Relaxed structures: amorphous Si50Y32Al18 oxide

A learned potential made each cell by melting and quenching, and DFT then relaxed it at 0 K.

A cell of the glass, with its volume free (Al6O63Si18Y12), relaxed in r2SCAN+rVV10:
99
Lattice="11.0682 0 0 0 11.0682 0 0 0 11.0682" pbc="T T T"
Al 6.99 2.465 0.24
Al 8.128 9.497 0.26
Y 7.824 5.946 0.423
Si 1.412 2.59 0.716
O 8.647 7.894 0.724
Si 10.644 5.079 0.858
O 5.947 1.378 1.119
O 0.765 6.211 1.099
O 5.78 6.247 1.077
O 6.596 9.764 1.064
O 9.317 10.495 1.079
O 2.925 2.791 1.175
O 0.222 3.632 1.19
O 0.878 1.234 1.42
Y 9.752 1.507 1.43
Y 4.142 4.751 1.431
O 8.019 3.123 1.459
O 2.978 7.147 1.64
Y 5.002 8.15 1.71
Y 10.485 8.754 1.798
Si 5.957 11.01 1.862
O 9.545 5.348 2.049
O 4.514 10.411 2.214
Y 2.883 0.731 2.373
O 1.558 9.654 2.353
Si 1.781 6.367 2.463
O 2.432 5.008 2.898
O 5.125 3.788 3.117
O 6.809 0.279 3.239
O 9.358 1.95 3.446
Y 7.181 2.663 3.374
O 0.744 7.195 3.441
Si 9.133 5.53 3.614
O 8.65 7.073 3.589
O 5.985 7.683 3.603
O 10.483 9.918 3.779
Si 1.039 10.022 3.836
O 1.706 0.376 4.145
O 3.754 1.828 4.118
O 7.857 4.647 4.05
Si 4.507 3.199 4.53
O 10.377 5.095 4.545
Si 7.333 7.649 4.452
O 7.87 9.21 4.56
Si 7.062 10.612 4.727
Al 9.568 1.594 5.127
Si 0.759 7.529 5.125
O 1.412 9.049 5.122
O 5.947 3.071 5.344
O 8.188 0.513 5.372
O 5.665 10.455 5.436
O 3.391 3.91 5.488
O 1.75 6.474 5.746
Y 2.021 1.73 5.776
O 10.377 7.711 5.815
O 10.905 0.831 5.903
O 9.219 3.128 5.918
O 7.372 6.806 5.876
Si 10.322 4.349 6.024
Y 9.917 9.917 6.046
O 0.784 3.846 6.243
Y 7.294 4.573 6.204
Al 2.229 4.937 6.297
O 3.819 0.975 6.963
O 9.511 5.302 7.038
Al 4.962 10.705 6.996
O 8.044 9.302 7.154
Y 8.922 7.3 7.707
O 2.726 5.127 7.937
O 4.242 9.363 7.864
O 8.659 0.612 8.023
O 1.626 1.565 7.963
O 6.207 0.053 8.149
O 10.49 8.919 8.235
O 7.609 3.285 8.315
O 5.36 4.771 8.262
Si 7.62 10.402 8.277
Al 3.323 1.429 8.591
O 10.205 2.455 8.71
Si 8.644 2.03 8.795
Si 3.807 4.525 8.948
O 1.943 9.083 8.996
Si 0.465 1.584 9.061
Si 6.71 4.476 9.119
O 3.835 2.946 9.195
O 7.544 5.859 9.155
Si 3.526 9.622 9.268
Si 0.377 9.491 9.396
O 0.16 0.055 9.554
O 3.446 0.107 9.72
O 7.9 9.631 9.653
O 1.184 2.464 10.209
O 8.232 1.723 10.337
O 3.509 5.348 10.344
Y 2.246 7.263 10.523
O 3.928 8.62 10.513
O 6.343 3.92 10.59
O 9.855 5.282 10.593
O 0.322 8.652 10.795

A cell of the glass, with its volume free (Al7O63Si18Y11), relaxed in r2SCAN+rVV10:
99
Lattice="10.7955 0 0 0 10.7955 0 0 0 10.7955" pbc="T T T"
O 9.689 9.253 0.016
O 2.301 6.694 0.071
Si 6.029 7.27 0.051
O 7.287 8.292 0.141
O 1.566 9.389 0.094
O 1.437 4.126 0.56
O 7.569 0.318 0.746
O 0.051 0.554 0.87
Si 1.924 8.024 0.866
Al 5.953 0.335 1.353
Y 10.631 2.737 1.375
Al 4.616 2.897 1.439
O 6.033 6.691 1.623
O 3.172 8.342 1.848
O 0.757 7.437 1.898
O 3.119 2.236 2.011
O 4.378 4.632 2.013
O 5.538 9.587 2.015
Y 2.063 5.42 2.103
Y 9.145 10.566 2.082
O 5.86 1.875 2.221
O 6.979 4.229 2.402
O 10.444 4.555 2.544
Si 5.79 5.273 2.459
O 8.895 1.919 2.612
O 9.056 8.019 2.59
Si 4.119 9.306 2.71
Al 7.325 2.608 2.984
Si 10.513 7.673 3.178
O 3.378 10.555 3.312
O 0.893 1.902 3.416
Si 2.439 2.47 3.448
Y 7.026 8.159 3.373
O 2.309 4.061 3.71
O 7.626 10.314 3.738
O 4.714 8.365 3.937
O 0.202 9.017 3.911
O 5.724 5.881 3.982
Si 10.095 4.825 4.076
O 10.767 6.382 4.195
O 2.732 6.573 4.268
O 8.551 5.067 4.502
O 7.086 2.031 4.661
O 3.174 1.991 4.844
Si 7.825 0.628 4.912
Al 3.154 0.181 4.994
Si 3.626 7.686 4.952
Al 0.212 1.736 5.096
O 0.019 3.775 5.122
O 7.764 7.547 5.215
O 1.384 0.235 5.335
O 9.436 0.789 5.253
Al 1.038 9.349 5.369
O 2.793 8.967 5.492
Si 5.397 5.563 5.552
Y 1.99 4.928 5.675
Si 8.162 6.09 5.745
O 4.318 4.425 5.837
O 4.657 0.26 5.939
O 4.652 6.98 6.053
O 7.283 10.686 6.324
O 6.769 5.439 6.374
O 9.38 6.056 6.764
O 0.341 1.782 6.902
O 0.371 8.739 6.856
Y 4.385 2.509 6.972
Si 5.779 10.52 6.999
O 2.156 6.581 7.219
Y 9.516 0.199 7.518
O 2.163 3.601 7.504
O 5.277 9.191 7.746
Si 1.322 7.869 7.859
Si 1.431 2.201 7.999
O 5.605 0.892 8.136
O 8.774 2.193 8.234
O 2.758 1.29 8.272
O 5.86 3.561 8.323
Y 4.228 7.23 8.316
Al 9.59 6.403 8.425
O 2.568 8.695 8.5
O 8.563 7.708 8.846
O 0.379 7.051 8.911
O 9.9 4.766 9.032
O 8.02 10.288 9.036
O 0.246 10.704 9.006
O 3.866 5.118 9.148
Si 9.654 3.163 9.208
O 0.488 2.695 9.274
Y 3.885 10.393 9.305
Si 5.319 4.485 9.527
Y 1.595 5.042 9.469
Y 7.041 1.653 9.748
O 6.16 5.919 9.873
Si 8.348 8.925 9.861
O 4.783 8.11 10.267
Si 0.2 10.237 10.512
O 8.961 2.874 10.636
O 5.4 3.406 10.743
O 4.958 0.679 10.773

A cell of the glass, with its volume free (Al6O63Si18Y12), relaxed in r2SCAN+rVV10:
99
Lattice="10.7679 0 0 0 10.7679 0 0 0 10.7679" pbc="T T T"
Si 9.761 8.179 0.484
O 1.519 10.581 0.544
O 0.665 4.556 0.645
O 9.194 6.638 0.563
O 7.548 2.043 1.107
O 10.254 1.364 1.178
O 3.294 8.241 1.21
Y 9.346 3.449 1.293
Al 3.982 3.586 1.379
O 6.677 6.6 1.375
O 9.991 9.238 1.617
Y 5.551 8.444 1.669
O 5.627 4.185 1.758
O 4.582 1.941 1.998
O 7.083 9.952 2.012
Si 1.316 4.767 2.096
Al 6.349 2.543 2.233
O 2.807 4.3 2.379
Si 6.616 5.366 2.432
O 1.137 6.316 2.543
O 7.989 4.535 2.631
O 3.873 10.203 2.624
Si 3.112 8.726 2.755
Y 0.307 10.759 2.813
O 0.24 3.822 2.928
Si 3.735 1 3.087
O 2.169 1.289 3.191
O 1.581 8.698 3.307
O 4.251 7.921 3.562
Si 7.528 10.02 3.606
Si 0.764 7.284 3.782
O 9.935 7.559 3.761
O 9.025 10.595 3.806
O 6.709 2.49 3.898
O 6.134 5.808 3.899
O 7.52 8.431 4.23
O 10.749 1.681 4.42
Si 0.123 3.284 4.468
O 6.426 10.686 4.529
O 4.267 1.325 4.582
Si 8.897 7.868 4.982
O 9.628 4.035 5.085
Y 7.463 4.211 5.099
O 1.147 6.733 5.214
Al 5.989 1.526 5.269
O 1.363 3.686 5.41
Y 5.296 7.388 5.464
O 1.483 10.296 5.528
Y 2.264 1.626 5.604
O 8.494 6.503 5.774
Y 9.585 0.448 5.883
O 5.394 3.34 5.935
O 9.591 8.901 6.013
O 7.73 1.742 6.252
O 3.878 5.706 6.429
Y 10.723 5.473 6.479
O 3.176 8.273 6.453
O 6.306 5.623 6.617
Si 2.323 9.649 6.761
Si 5.03 4.608 6.85
O 5.726 0.805 7.013
O 3.344 0.148 7.171
O 0.485 1.412 7.177
O 8.307 4.379 7.399
Al 2.883 6.773 7.448
O 5.904 8.2 7.466
Al 7.812 6.114 7.595
O 8.398 10.489 7.647
Si 7.323 0.951 7.745
O 2.382 3.078 8.03
O 1.425 6.068 8.06
O 9.508 6.713 8.099
O 1.372 9.272 8.051
O 10.545 3.68 8.225
Si 4.749 0.348 8.303
Si 0.893 2.458 8.3
Y 9.864 8.934 8.288
O 4.759 4.099 8.359
Si 8.867 3.517 8.622
O 8.207 2.055 8.763
O 3.77 7.289 8.944
Si 5.141 8.216 8.875
O 6.405 0.381 9.129
Si 3.689 3.117 9.067
O 7.076 6.191 9.143
O 4.324 9.697 9.079
O 4.156 1.585 9.17
O 0.933 1.952 9.822
Y 10.753 5.755 9.752
O 10.029 10.693 9.804
O 8.989 4.201 10.066
Y 2.328 8.925 10.096
O 0.312 7.967 10.259
O 5.943 8.21 10.312
O 8.473 8.668 10.276
O 3.436 3.65 10.539
Al 7.486 7.057 10.53
Si 0.337 0.724 10.692
Y 7.98 0.2 10.757

A cell of the glass, with its volume free (Al7O63Si18Y11), relaxed in r2SCAN+rVV10:
99
Lattice="10.9065 0 0 0 10.9065 0 0 0 10.9065" pbc="T T T"
Si 9.182 0.641 0.214
O 6.94 3.651 0.246
Si 3.004 4.366 0.285
O 3.37 9.61 0.321
O 9.157 2.259 0.462
Si 5.869 4.89 0.491
Al 0.088 9.338 0.545
Y 0.036 6.003 0.64
O 10.692 0.222 0.659
O 4.516 4.03 0.798
O 7.725 0.35 0.908
O 2.714 1.24 0.949
O 1.079 8.027 1.167
Al 7.109 2.114 1.325
Al 8.723 8.248 1.332
Y 0.475 2.566 1.446
O 6.978 8.382 1.425
Y 5.544 10.216 1.425
O 4.56 7.708 1.515
O 2.233 3.789 1.553
O 6.359 5.699 1.845
O 5.586 1.414 1.915
O 9.286 6.741 1.915
Si 5.983 7.253 2.133
O 10.653 4.505 2.182
O 9.774 9.362 2.263
Y 3.727 2.33 2.669
O 7.682 2.791 2.851
Y 2.502 8.205 2.874
O 10.094 1.572 3.231
O 4.186 9.81 3.202
O 1.667 1.84 3.354
O 3.124 6.463 3.676
O 6.126 7.608 3.703
O 4.667 3.902 3.815
Y 9.921 5.807 3.805
Si 10.345 9.186 3.799
Si 8.778 2.262 3.904
O 0.252 7.805 3.94
O 0.619 10.365 3.996
Si 0.52 1.08 4.13
Al 3.892 5.264 4.62
O 9.116 3.626 4.726
Si 4.699 10.171 4.703
O 7.888 5.964 4.812
O 9.135 9.443 4.828
O 4.201 0.829 4.858
O 8.105 1.268 4.948
Y 6.546 3.865 4.881
O 6.285 10.15 4.856
Si 6.598 6.882 5.076
O 5.427 5.804 5.438
Al 7.886 10.505 5.411
O 0.278 1.625 5.645
O 0.313 5.41 5.678
O 3.888 9.07 5.704
O 2.872 4.769 5.937
O 5.538 2.678 6.291
O 6.751 7.983 6.285
Si 4.4 1.558 6.368
Si 1.684 5.644 6.516
Y 10.178 3.674 6.602
O 2.898 1.956 6.738
O 2.214 7.198 6.668
Al 1.348 1.358 7.036
Si 3.461 8.165 6.978
O 8.346 10.643 7.175
O 4.794 0.305 7.312
O 0.897 10.58 7.483
O 8.762 4.887 7.778
O 4.696 7.384 7.766
Si 6.266 7.942 7.846
O 8.966 2.362 7.904
O 9.864 7.335 7.874
O 1.251 5.095 8.043
O 0.728 2.596 8.107
Si 8.264 0.982 8.233
O 2.969 9.004 8.315
Si 8.821 6.326 8.529
Y 9.822 9.299 8.461
O 7.335 7.001 8.58
O 6.157 9.292 8.73
Si 1.799 10.055 8.728
Al 5.611 0.076 8.787
O 6.86 1.274 8.894
Si 1.299 3.793 9.042
O 2.442 0.467 9.367
O 9.162 0.324 9.492
O 0.784 9.313 9.717
O 2.727 3.561 9.772
Y 8.748 3.725 9.766
O 9.172 5.862 10.064
O 0.189 3.944 10.244
O 4.88 0.408 10.348
O 5.45 5.981 10.305
Y 3.855 7.497 10.337
O 9.438 8.76 10.704
Si 3.292 0.272 10.752
O 2.519 5.894 10.891

A cell of the glass, with its volume free (Al6O63Si18Y12), relaxed in r2SCAN+rVV10:
99
Lattice="10.9708 0 0 0 10.9708 0 0 0 10.9708" pbc="T T T"
Si 3.152 8.639 0.022
O 7.993 3.17 0.146
O 7.735 10.826 0.353
O 2.355 9.986 0.509
O 10.76 10.669 0.577
O 2.375 3.454 1.066
O 9.77 4.772 1.052
Si 2.936 5.004 1.136
O 9.265 8.447 1.067
Y 10.823 6.77 1.15
O 3.801 7.87 1.268
Si 8.356 4.047 1.456
Si 1.02 10.131 1.471
Y 5.683 6.616 1.673
O 1.857 5.997 1.81
Al 7.05 0.052 1.943
O 7.333 5.194 1.98
Y 4.429 2.575 2.147
O 4.272 4.865 2.079
O 0.893 8.633 2.103
O 6.53 1.698 2.395
O 5.705 10.013 2.392
O 1.27 0.287 2.588
Al 8.811 8.761 2.713
O 8.495 3.264 2.953
O 7.246 7.888 2.957
O 8.311 10.446 2.985
O 9.883 6.728 3.165
Y 2.626 7.809 3.31
O 3.466 1.359 3.514
Si 6.057 8.938 3.524
Si 7.242 2.439 3.69
O 4.821 7.899 3.75
Si 2.209 0.449 3.913
O 6.055 3.532 4.106
Y 8.227 5.482 4.136
O 9.721 8.954 4.272
Si 10.39 7.497 4.531
O 2.531 9.903 4.457
O 0.968 7.588 4.823
O 7.572 1.475 4.872
O 1.251 1.275 4.983
O 6.552 9.4 5.003
O 6.321 5.942 5.11
Y 8.479 10.583 5.249
Si 5.618 4.493 5.401
O 4.011 4.644 5.386
O 9.496 6.706 5.641
O 8.531 4.023 5.678
O 3.234 7.051 5.928
Y 5.339 7.872 6.142
O 9.851 1.757 6.339
Si 0.451 1.161 6.372
Si 3.138 5.517 6.479
Y 1.918 9.001 6.476
O 1.745 4.778 6.625
Si 9.179 3.185 6.847
O 6.06 3.977 6.834
O 0.267 10.596 6.795
O 8.747 9.23 7.06
O 4.135 9.395 7.133
O 1.146 1.99 7.592
O 10.325 4.088 7.6
Y 9.526 7.198 7.705
Al 1.102 3.76 7.84
O 0.766 7.559 7.782
O 3.851 5.563 7.971
O 6.26 7.336 7.953
O 8.161 3.04 8.219
Al 6.955 4.425 8.22
O 6.875 10.816 8.268
Si 8.144 9.882 8.411
O 2.183 10.022 8.538
Si 3.806 10.029 8.574
O 4.346 0.587 8.772
O 8.032 5.804 8.826
O 3.661 3.155 9.001
Y 0.498 0.249 9.33
Si 4.216 4.672 9.281
Si 7.033 7.153 9.326
O 9.164 10.844 9.292
Si 0.682 7.7 9.396
O 8.096 8.477 9.372
O 1.174 4.161 9.542
O 5.802 4.475 9.496
O 10.73 8.993 9.699
Si 3.835 1.733 9.791
O 10.623 6.47 9.832
Y 7.152 1.382 9.893
Y 9.806 4.137 9.853
O 4.234 9.108 9.865
O 2.32 1.421 10.283
O 1.998 7.649 10.322
O 10.737 2.215 10.358
O 3.568 5.344 10.621
Al 1.364 2.846 10.702
O 6.38 7.007 10.731
Al 9.321 9.799 10.887
O 4.973 1.845 10.956

A cell of the glass, with its volume free (Al7O63Si18Y11), relaxed in r2SCAN+rVV10:
99
Lattice="10.9445 0 0 0 10.9445 0 0 0 10.9445" pbc="T T T"
O 3.694 6.711 0.474
Y 0.123 5.763 0.584
Y 6.263 9.867 0.565
Si 7.715 6.852 0.947
O 4.007 9.298 0.866
O 6.358 6.064 1.099
Si 7.661 1.65 1.163
Al 0.409 2.799 1.219
Si 2.797 10.371 1.182
O 1.653 4.138 1.484
O 1.531 9.43 1.525
O 8.941 0.716 1.614
O 6.334 0.819 1.617
O 8.876 5.941 1.599
Al 4.74 5.969 1.646
O 7.757 8.313 1.678
O 10.204 3.911 1.939
O 4.215 4.323 1.942
O 0.793 1.369 2.048
O 7.45 3.038 2.004
Al 8.592 4.337 2.326
O 3.31 0.296 2.444
O 0.441 7.038 2.373
Si 2.759 4.133 2.667
Si 0.721 8.62 2.684
O 10.183 9.471 2.707
Y 5.196 2.288 2.819
Si 9.362 10.89 2.968
Al 2.027 1.218 3.231
O 4.661 6.65 3.252
O 3.022 2.671 3.358
Al 8.421 8.378 3.447
O 8.089 10.136 3.703
O 2.433 5.1 3.926
O 4.784 9.203 3.936
O 8.384 4.7 4.022
O 9.655 1.075 4.101
O 1.336 8.746 4.149
O 5.772 3.917 4.216
Y 0.132 5.466 4.246
O 6.952 7.695 4.176
Si 5.322 7.701 4.259
O 5.571 0.868 4.389
O 1.213 0.989 4.732
O 0.003 3.417 4.729
O 9.467 7.519 4.685
Si 7.235 4.018 4.946
Si 10.832 1.869 5.001
Si 4.891 10.469 4.959
Y 4.272 5.059 5.472
O 7.646 2.609 5.62
O 3.409 10.696 5.592
Y 7.749 0.429 5.659
O 5.072 7.075 5.754
Y 0.244 8.369 5.934
O 5.945 10.044 6.106
O 6.938 4.967 6.237
O 0.792 6.201 6.187
Y 7.623 7.067 6.27
O 9.644 9.972 6.421
O 10.279 1.521 6.509
Si 2.6 0.389 6.824
O 2.515 2 6.843
O 4.874 3.244 7.013
O 1.155 10.631 7.064
Si 10.525 0.111 7.267
O 2.817 4.557 7.345
Al 1.194 5.265 7.636
Si 3.418 3.067 7.686
O 7.49 8.592 7.714
O 7.255 0.852 7.829
Y 6.97 3.171 7.781
O 0.217 3.911 8.004
O 9.061 6.53 7.961
O 0.38 8.415 8.143
O 3.504 0 8.172
Y 5.951 9.938 8.3
O 9.023 2.582 8.632
O 9.959 0.061 8.782
O 7.101 4.914 9.01
Y 9.197 8.727 9.042
Al 8.392 0.895 9.246
O 3.515 2.416 9.205
Si 10.241 3.453 9.217
Si 8.401 5.773 9.222
O 1.332 6.125 9.189
Si 1.095 7.723 9.404
Si 3.692 0.822 9.619
O 2.544 8.406 9.747
O 9.594 4.863 9.939
O 5.273 8.415 9.895
O 5.164 0.36 10.041
O 7.735 10.194 9.951
O 8.133 7.033 10.311
O 0.111 2.84 10.46
O 7.739 1.883 10.559
O 10.892 7.777 10.563
Si 3.871 8.089 10.631
O 2.635 0.367 10.782
